Relaxed structures from a DFT study of an O vacancy near the interface of amorphous ZrO2 on amorphous Al2O3

They can include metastable forms and reference structures, such as a clean host or a free molecule. Learned potentials proposed many of the starting structures, and made any amorphous part.

A periodic cell (Al104O315Zr80, charge -2), relaxed in HSE06:
499
Lattice="11 11 0 -11 11 0 0 0 23.5601" pbc="T T T"
Al 3.276 7.133 0.081
Al 3.273 18.138 0.099
O 0.704 4.511 0.154
Zr 0.017 6.557 0.175
O 0.706 15.509 0.158
Zr 0.019 17.555 0.181
Zr 1.1 9.467 0.397
Zr -6.377 13.231 0.416
Zr 4.627 13.235 0.429
Zr 1.097 20.466 0.398
O -1.395 3.086 0.527
O 3.73 5.405 0.542
O -3.888 7.268 0.49
O 7.125 7.264 0.488
O -1.396 14.083 0.528
O -8.716 11.147 0.583
O 2.288 11.15 0.578
O 3.728 16.413 0.559
Zr -2.879 12.776 0.798
Zr 8.121 12.786 0.808
Zr 4.473 9.973 1.046
O -0.914 8.275 1.063
Zr -2.965 8.924 1.069
Zr 8.039 8.92 1.068
Zr -6.526 9.978 1.059
O -0.909 19.277 1.065
O 1.663 7.559 1.244
O 1.658 18.56 1.266
O -6.63 7.756 1.44
O 4.375 7.75 1.421
O -2.408 10.931 1.379
O 8.582 10.939 1.393
O -3.592 4.997 1.603
O -3.587 15.99 1.602
O 0.858 1.954 1.679
O 6.302 9.809 1.748
O 0.861 12.954 1.678
O -4.698 9.815 1.757
Zr -5.671 5.764 1.907
Zr 5.328 5.755 1.891
O -6.674 12.047 1.979
O 4.326 12.053 1.989
O -6.014 14.635 1.992
O 4.984 14.649 2.003
O -0.781 5.848 2.108
O -0.769 16.853 2.11
Zr 0.003 3.823 2.178
Zr 0.003 14.817 2.175
O 0.732 9.822 2.376
O 0.735 20.819 2.383
O -4.063 12.589 2.516
O 6.932 12.604 2.532
O -7.701 9.845 2.696
O 3.296 9.841 2.676
Zr -8.937 11.58 2.767
Zr 2.073 11.582 2.764
O 1.587 4.317 3.126
Zr -0.377 8.067 3.075
O -2.523 8.948 3.118
O 8.485 8.949 3.115
O 1.589 15.319 3.126
Zr -0.362 19.056 3.073
Zr 2.978 7.898 3.242
Zr 2.984 18.91 3.267
Zr -2.731 5.339 3.41
O 3.921 6.092 3.355
O -4.36 6.698 3.374
O 6.641 6.693 3.366
Zr 7.398 10.795 3.442
Zr -2.732 16.338 3.416
O 3.926 17.112 3.387
Zr -3.591 10.795 3.462
O -1.525 3.599 3.568
Zr -5.811 13.332 3.57
Zr 5.179 13.358 3.588
O -1.513 14.603 3.568
O 1.237 7.123 3.875
O 1.255 18.094 3.902
O -7.697 12.53 4.118
O 3.296 12.562 4.118
O -1.913 11.719 4.157
O 9.062 11.712 4.181
O -4.048 14.897 4.197
O 6.939 14.914 4.206
O -1.625 6.95 4.379
O -1.606 17.953 4.379
O -4.945 9.56 4.463
O 6.072 9.57 4.46
O -10.028 11.722 4.468
O 0.981 11.719 4.462
Zr 2.722 4.932 4.641
Zr 2.684 15.957 4.641
O -6.558 14.835 4.695
O 4.419 14.88 4.706
Zr -3.541 7.955 4.868
Zr 7.461 7.954 4.861
O -0.13 8.948 4.981
O -4.462 12.374 5.018
O 6.512 12.401 5.047
Zr -2.633 13.477 4.996
Zr 8.349 13.484 5.005
O -0.107 19.952 4.971
O 3.481 8.384 5.108
O -7.524 8.386 5.151
Zr -0.606 10.825 5.53
Zr 10.386 10.822 5.529
O -2.545 9.687 5.644
O 1.859 3.357 5.677
O -3.486 5.981 5.688
O 8.482 9.649 5.66
O 1.833 14.379 5.68
O -3.453 16.959 5.655
Zr -8.67 12.368 5.971
Zr 2.325 12.373 5.972
Zr -5.134 15.714 5.968
Zr 5.85 15.725 5.99
O 1.61 5.904 6.094
Zr -0.077 7.141 6.081
Zr -0.09 18.146 6.08
Zr 4.779 9.441 6.159
Zr -6.206 9.454 6.164
O 1.619 16.923 6.157
O -1.002 1.915 6.27
O -0.787 5.167 6.294
O 4.172 5.855 6.335
O -6.851 11.419 6.334
O 4.135 11.409 6.316
O -0.997 12.902 6.271
O -0.758 16.161 6.29
O 4.161 16.873 6.46
O 6.515 8.304 6.637
O -3.268 3.482 6.665
O -4.484 8.326 6.653
O -3.239 14.467 6.663
O -9.73 10.84 6.769
O 1.252 10.857 6.766
Zr 0.742 4.107 7.211
O 4.91 14.248 7.199
O -6.062 14.269 7.209
Zr 0.769 15.123 7.241
O 1.122 8.073 7.441
O 1.121 19.089 7.448
Zr -2.484 5.251 7.52
Zr 5.721 12.395 7.539
Zr -2.467 16.239 7.508
Zr 2.926 6.844 7.624
O -1.596 7.295 7.64
Zr -3.184 9.719 7.579
Zr 7.808 9.702 7.577
O -1.095 10.453 7.584
O 9.911 10.456 7.585
Zr -5.286 12.413 7.564
O -1.581 18.282 7.629
O -3.243 11.819 7.683
O 7.764 11.813 7.673
Zr 2.893 17.903 7.664
O 1.557 2.278 7.924
O 3.772 8.712 7.925
O -5.178 10.337 7.95
O 5.83 10.329 7.899
O 1.591 13.301 7.925
O -4.526 16.306 7.922
O -4.558 5.292 7.956
O -7.219 8.728 7.969
Zr -1.447 1.604 8.266
Zr -1.444 12.603 8.263
O -0.988 3.717 8.415
O -0.958 14.718 8.408
O 1.534 5.441 8.46
Zr 0.742 9.847 8.467
O 1.575 16.461 8.54
Zr 0.733 20.874 8.462
O 4.072 12.022 8.924
O -6.95 12.006 8.951
Zr 5.124 15.238 9.032
Zr -5.863 15.305 9.04
O 6.207 13.464 9.239
O 4.055 6.081 9.257
O -4.806 13.449 9.253
O 4.114 17.071 9.446
O -0.023 0.705 9.533
O -2.394 5.575 9.539
O 8.36 9.223 9.472
O -2.637 9.254 9.482
O -0.021 11.706 9.523
O -2.371 16.57 9.539
Zr -6.681 10.04 9.562
Zr 4.344 9.976 9.562
O 3.295 3.581 9.698
O 2.22 10.473 9.7
O 3.24 14.641 9.745
O -8.8 10.436 9.788
Zr 2.306 12.736 9.769
Zr -8.769 12.806 9.813
Zr -1.526 7.436 9.926
Zr -1.543 18.434 9.933
O 0.075 8.674 10.039
O 0.062 19.699 10.039
O -2.052 2.173 10.115
O -2.041 13.193 10.114
O -5.237 8.519 10.199
O 5.741 8.535 10.209
O 2.3 18.394 10.322
Zr 2.225 5.309 10.406
O 2.271 7.339 10.472
Zr 2.177 16.321 10.477
O 0.879 3.667 10.635
Zr -1.38 4.064 10.614
O 5.882 10.998 10.623
Zr -1.386 15.055 10.628
O -5.17 10.974 10.722
O 0.836 14.767 10.659
O -0.436 6.042 11.116
Zr -6.534 7.289 11.106
Zr -5.447 12.923 11.095
Zr 5.631 12.896 11.11
O -5.38 15.077 11.061
O 5.59 15.059 11.072
O -0.382 17.08 11.117
Zr 4.299 7.202 11.244
Zr -3.706 9.632 11.194
Zr 7.213 9.555 11.17
O 3.637 9.223 11.409
Zr -0.837 0.846 11.472
O -7.35 9.13 11.459
Zr -0.775 11.837 11.468
O -7.344 12.619 11.479
O 3.722 12.626 11.469
O -2.561 7.863 11.597
O -2.553 18.835 11.607
Zr 1.547 19.943 11.576
Zr 1.606 8.878 11.655
O 1.321 12.457 11.721
O 1.262 1.418 11.775
O -2.747 11.328 11.925
O 8.226 11.32 11.937
O -2.764 4.458 12.128
O -2.739 15.469 12.141
O -0.836 2.734 12.239
O -4.84 6.568 12.213
O 3.255 16.908 12.215
Al -4.477 4.838 12.278
O 6.164 6.559 12.255
O -0.027 10.144 12.312
O -0.803 13.724 12.255
Al -4.462 15.85 12.289
O -0.049 21.093 12.303
Al 0.871 3.187 12.365
Al 0.895 14.181 12.365
Al -0.272 6.278 12.883
Al -8.298 12.226 12.939
Al 2.746 12.222 12.918
O -4.545 13.098 12.903
O 6.472 13.103 12.937
Al -0.226 17.279 12.88
O 1.139 18.457 13.026
Al -3.457 7.355 13.117
O 0.958 7.522 13.121
Al -3.47 18.352 13.137
O 0.615 4.773 13.232
O -4.041 9.107 13.163
O 6.96 9.106 13.173
O 0.68 15.784 13.235
O -8.894 10.463 13.419
O 2.103 10.524 13.47
Al -2.888 12.345 13.494
Al 8.112 12.323 13.506
O 2.188 2.902 13.552
O 2.199 13.885 13.566
O -1.948 6.314 13.698
Al 2.74 6.655 13.708
O -1.889 17.318 13.71
O 4.258 11.648 13.829
O -6.777 11.663 13.844
O 9.829 11.756 13.85
Al 2.748 17.587 13.815
O -1.185 11.759 13.867
O -4.392 4.622 14.042
Al -2.604 4.553 14.125
O -7.442 8.187 14.146
Al 0.313 10.689 14.078
O -4.361 15.621 14.051
Al -2.582 15.566 14.138
Al 0.316 21.674 14.06
O 3.475 8.261 14.314
O -2.354 2.823 14.443
Al -7.425 10.022 14.441
Al -5.382 12.546 14.39
Al 5.635 12.528 14.408
O -2.359 13.831 14.44
Al 3.565 10.057 14.489
O 4.422 5.902 14.706
O -3.981 11.472 14.695
O 7.034 11.458 14.721
O 4.379 16.867 14.684
Al 1.52 4.114 14.829
Al -4.153 9.7 14.832
Al 6.854 9.677 14.849
O -4.238 7.333 14.911
O 6.774 7.367 14.94
Al 1.499 15.08 14.852
O 0.846 1.186 15.091
Al -0.78 2.127 15.087
O 0.822 12.21 15.133
Al -0.801 13.123 15.101
O 1.966 5.84 15.231
Al -6.093 7.54 15.194
Al 4.87 7.56 15.237
Al -5.578 15.641 15.31
Al 5.402 15.616 15.312
O 1.94 16.827 15.26
O -5.824 9.508 15.436
O -0.212 9.663 15.421
O -0.193 20.641 15.404
O -0.174 3.826 15.51
O 5.196 9.532 15.5
O -0.195 14.837 15.506
O -5.768 13.837 15.552
O 5.226 13.813 15.574
O -2.79 9.183 15.832
O 8.23 9.19 15.853
O -2.583 5.204 15.974
O -7.953 10.788 15.966
O 3.088 10.864 15.997
O -2.583 16.213 15.99
Al -2.808 7.309 16.078
Al -2.809 18.324 16.107
O 2.376 3.187 16.167
Al -8.821 12.338 16.226
O 2.369 14.207 16.192
Al 2.166 12.361 16.251
O -1.038 7.083 16.388
O -1.035 18.087 16.409
Al -1.685 10.418 16.542
Al 9.32 10.43 16.549
O -1.409 12.222 16.503
O 9.615 12.227 16.496
Al -0.768 5.185 16.61
Al -0.782 16.188 16.626
Al 0.042 8.456 16.685
Al 0.043 19.462 16.694
O -6.673 7.375 16.859
O 4.313 7.374 16.91
Al 2.251 6.252 16.963
Al 2.227 17.241 16.999
O -5.157 15.876 17.081
O 5.837 15.881 17.069
Al -6.661 10.317 17.177
Al 4.364 10.326 17.2
O 1.608 7.919 17.343
Al -5.518 13.436 17.323
Al 5.493 13.427 17.349
O 1.612 18.915 17.349
O -5.739 11.764 17.435
Al -3.371 4.666 17.51
O 0.703 5.505 17.538
O 5.299 11.757 17.525
O 7.239 13.858 17.547
Al -3.375 15.658 17.523
O -3.77 13.851 17.553
O 0.69 16.499 17.557
O -3.651 7.154 17.674
O -3.652 18.161 17.697
O -0.666 9.698 17.826
O -2.996 10.967 17.821
O 8.026 10.982 17.831
Al -2.523 12.647 17.759
Al 8.498 12.662 17.753
O -0.648 20.712 17.821
O -8.553 12.543 17.938
Al 2.502 3.389 17.957
Al -5.386 7.636 18.003
Al 5.611 7.637 18.033
O 2.443 12.56 17.961
Al 2.505 14.396 17.984
O -1.433 4.378 18.119
O 3.165 5.175 18.063
O -1.437 15.368 18.127
O 3.167 16.187 18.082
O -5.462 9.362 18.197
O 5.541 9.358 18.237
O -8.033 10.068 18.4
O 2.968 10.073 18.401
Al 4.867 4.987 18.631
O -6.627 14.169 18.592
O 4.376 14.179 18.597
Al 4.877 15.992 18.636
Al 2.127 8.652 18.874
Al -4.108 10.219 18.913
Al 6.896 10.24 18.916
Al 2.121 19.655 18.885
O 1.138 3.543 19.143
Al 0.127 5.051 19.216
O 1.138 14.553 19.164
Al 0.111 16.052 19.239
O -1.888 2.06 19.326
O -3.407 5.114 19.251
O -1.893 13.046 19.325
O -3.402 16.114 19.263
O -5.705 6.591 19.361
O 5.291 6.577 19.376
Al -0.323 10.371 19.429
Al -8.345 11.505 19.445
Al -0.326 21.378 19.432
Al -3.004 6.945 19.457
Al 2.66 11.504 19.454
Al -2.998 17.948 19.467
O -1.274 6.837 19.672
O -3.351 8.825 19.705
O 7.668 8.842 19.711
O -1.267 17.829 19.677
Al -2.207 3.838 19.777
O 0.668 8.977 19.842
O -10.167 11.632 19.755
O 0.834 11.629 19.762
Al -2.215 14.824 19.78
O 0.659 19.978 19.845
O 1.113 6.231 20.171
O 3.029 7.92 20.175
O 1.11 17.229 20.187
O 3.022 18.918 20.181
O -4.329 11.408 20.28
O 6.682 11.418 20.295
Al 0.969 2.31 20.399
Al 0.973 13.305 20.405
O -8.28 12.995 20.472
O 2.724 12.997 20.483
O -5.686 15.428 20.458
O 5.312 15.44 20.456
Al -0.001 7.542 20.607
O -1.574 10.775 20.574
O 9.432 10.791 20.581
Al -7.054 14.21 20.576
Al 3.948 14.216 20.588
Al -0.001 18.543 20.617
Al -2.768 12.267 20.71
Al 8.239 12.282 20.716
O -0.769 4.226 20.751
O -7.284 10.626 20.763
O 3.724 10.631 20.765
O -0.781 15.22 20.758
Al 2.678 6.308 21.012
O -3.213 14.023 21.035
O 7.796 14.04 21.041
Al 2.676 17.308 21.025
Al -5.306 6.08 21.182
Al 5.698 6.075 21.18
O -3.754 6.946 21.174
O -3.756 17.955 21.174
O 2.957 4.522 21.346
Al -3.775 8.68 21.415
Al 7.229 8.69 21.414
Al -7.063 8.874 21.397
Al 3.941 8.877 21.39
Al -5.759 11.273 21.444
Al 5.247 11.278 21.449
O 2.96 15.526 21.36
O -5.971 13.217 21.598
O 5.036 13.226 21.602
O -5.362 9.355 21.687
O 5.641 9.36 21.695
Al -4.656 14.458 21.841
Al 6.35 14.462 21.848
O -6.701 6.95 21.943
O 4.301 6.948 21.94
O 0.427 2.41 22.11
O 0.431 13.411 22.115
O 0.037 8.046 22.311
Al -1.504 10.624 22.328
Al 9.495 10.635 22.333
O 0.043 19.05 22.319
O -2.558 12.015 22.477
O 8.444 12.027 22.485
Al -0.681 3.851 22.568
O -4.64 5.07 22.597
O -2.63 9.294 22.599
O 8.374 9.302 22.602
Al -0.679 14.849 22.572
O -4.63 16.066 22.593
O 1.93 6.343 22.661
O 1.932 17.347 22.676
O -1.609 5.494 22.961
O -1.603 16.493 22.963
Al 2.468 4.544 23.115
O -7.898 8.927 23.061
O 3.104 8.929 23.052
O 0.034 10.94 23.073
Al 2.472 15.547 23.129
O 0.032 21.944 23.081
O -5.938 11.334 23.222
O 5.066 11.343 23.226
O 2.749 2.774 23.442
Al 1.247 1.541 23.508
Al -3.279 5.709 23.53
Al 1.252 12.54 23.508
O -4.443 13.687 23.491
O 6.559 13.695 23.5
O 2.755 13.778 23.451
Al -3.273 16.702 23.532
